Relaxed structures: LaNiRuGe2

In LaNiRuGe2, a fraction x of the Ni atoms was replaced by Cu. Every composition used one cell of 10 atoms with 2 of these sites, and the atoms and the lattice relaxed.

LaNiRuGe2 (F222), relaxed in r2SCAN (our DFT code):
{"group": "F222", "cell": {"a": 5.797, "b": 5.798, "c": 10.767}, "sites": [["Ge", "8g", 0, 0, 0.3687], ["La", "4a", 0, 0, 0], ["Ni", "4d", 0.25, 0.25, 0.75], ["Ru", "4c", 0.25, 0.25, 0.25]]}

LaNiRuGe2 (F222), relaxed in PBEsol (our DFT code):
{"group": "F222", "cell": {"a": 5.752, "b": 5.753, "c": 10.638}, "sites": [["Ge", "8g", 0, 0, 0.3709], ["La", "4a", 0, 0, 0], ["Ni", "4d", 0.25, 0.25, 0.75], ["Ru", "4c", 0.25, 0.25, 0.25]]}

LaNiRuGe2 (F222), relaxed in BEEF-vdW (VASP):
{"group": "F222", "cell": {"a": 5.86, "b": 5.862, "c": 10.777}, "sites": [["Ge", "8g", 0, 0, 0.3709], ["La", "4a", 0, 0, 0], ["Ni", "4d", 0.25, 0.25, 0.75], ["Ru", "4c", 0.25, 0.25, 0.25]]}

LaNiRuGe2 (F222), relaxed in r2SCAN+rVV10 (our DFT code):
{"group": "F222", "cell": {"a": 5.78, "b": 5.78, "c": 10.704}, "sites": [["Ge", "8g", 0, 0, 0.3694], ["La", "4a", 0, 0, 0], ["Ni", "4d", 0.25, 0.25, 0.75], ["Ru", "4c", 0.25, 0.25, 0.25]]}

LaNiRuGe2 (started in F222), relaxed in HSE06 (our DFT code):
{"group": "I-4m2", "cell": {"a": 4.088, "c": 10.704}, "sites": [["Ge", "4e", 0, 0, 0.3691], ["La", "2a", 0, 0, 0], ["Ni", "2c", 0, 0.5, 0.25], ["Ru", "2d", 0, 0.5, 0.75]]}

La2CuNiRu2Ge4 (C222), relaxed in PBEsol (our DFT code):
{"group": "C222", "cell": {"a": 5.775, "b": 10.672, "c": 5.779}, "sites": [["Cu", "2c", 0, 0.5, 0.5], ["Ge", "8l", 0.2465, 0.1224, 0.2458], ["La", "4k", 0.25, 0.25, 0.75], ["Ni", "2a", 0, 0, 0], ["Ru", "2b", 0, 0.5, 0], ["Ru", "2d", 0, 0, 0.5]]}

La2CuNiRu2Ge4 (C222), relaxed in BEEF-vdW (VASP):
{"group": "C222", "cell": {"a": 5.9, "b": 10.773, "c": 5.904}, "sites": [["Cu", "2a", 0, 0, 0], ["Ge", "8l", 0.2466, 0.3778, 0.254], ["La", "4k", 0.25, 0.25, 0.7498], ["Ni", "2c", 0, 0.5, 0.5], ["Ru", "2b", 0, 0.5, 0], ["Ru", "2d", 0, 0, 0.5]]}

La2CuNiRu2Ge4 (C222), relaxed in r2SCAN+rVV10 (our DFT code):
{"group": "C222", "cell": {"a": 5.815, "b": 10.703, "c": 5.818}, "sites": [["Cu", "2a", 0, 0, 0], ["Ge", "8l", 0.2468, 0.3793, 0.2538], ["La", "4k", 0.25, 0.25, 0.7498], ["Ni", "2c", 0, 0.5, 0.5], ["Ru", "2b", 0, 0.5, 0], ["Ru", "2d", 0, 0, 0.5]]}

La2CuNiRu2Ge4 (C222), relaxed in HSE06 (our DFT code):
{"group": "C222", "cell": {"a": 5.822, "b": 10.718, "c": 5.822}, "sites": [["Cu", "2c", 0, 0.5, 0.5], ["Ge", "8l", 0.2462, 0.1204, 0.2457], ["La", "4k", 0.25, 0.25, 0.7506], ["Ni", "2a", 0, 0, 0], ["Ru", "2b", 0, 0.5, 0], ["Ru", "2d", 0, 0, 0.5]]}

LaCuRuGe2 (F222), relaxed in r2SCAN (our DFT code):
{"group": "F222", "cell": {"a": 5.906, "b": 5.909, "c": 10.64}, "sites": [["Cu", "4d", 0.25, 0.25, 0.75], ["Ge", "8g", 0, 0, 0.371], ["La", "4a", 0, 0, 0], ["Ru", "4c", 0.25, 0.25, 0.25]]}

LaCuRuGe2 (F222), relaxed in PBEsol (our DFT code):
{"group": "F222", "cell": {"a": 5.827, "b": 5.828, "c": 10.613}, "sites": [["Cu", "4c", 0.25, 0.25, 0.25], ["Ge", "8g", 0, 0, 0.3738], ["La", "4a", 0, 0, 0], ["Ru", "4d", 0.25, 0.25, 0.75]]}

LaCuRuGe2 (F222), relaxed in BEEF-vdW (VASP):
{"group": "F222", "cell": {"a": 5.963, "b": 5.966, "c": 10.696}, "sites": [["Cu", "4d", 0.25, 0.25, 0.75], ["Ge", "8g", 0, 0, 0.3734], ["La", "4a", 0, 0, 0], ["Ru", "4c", 0.25, 0.25, 0.25]]}

LaCuRuGe2 (F222), relaxed in r2SCAN+rVV10 (our DFT code):
{"group": "F222", "cell": {"a": 5.882, "b": 5.884, "c": 10.597}, "sites": [["Cu", "4d", 0.25, 0.25, 0.75], ["Ge", "8g", 0, 0, 0.3718], ["La", "4a", 0, 0, 0], ["Ru", "4c", 0.25, 0.25, 0.25]]}
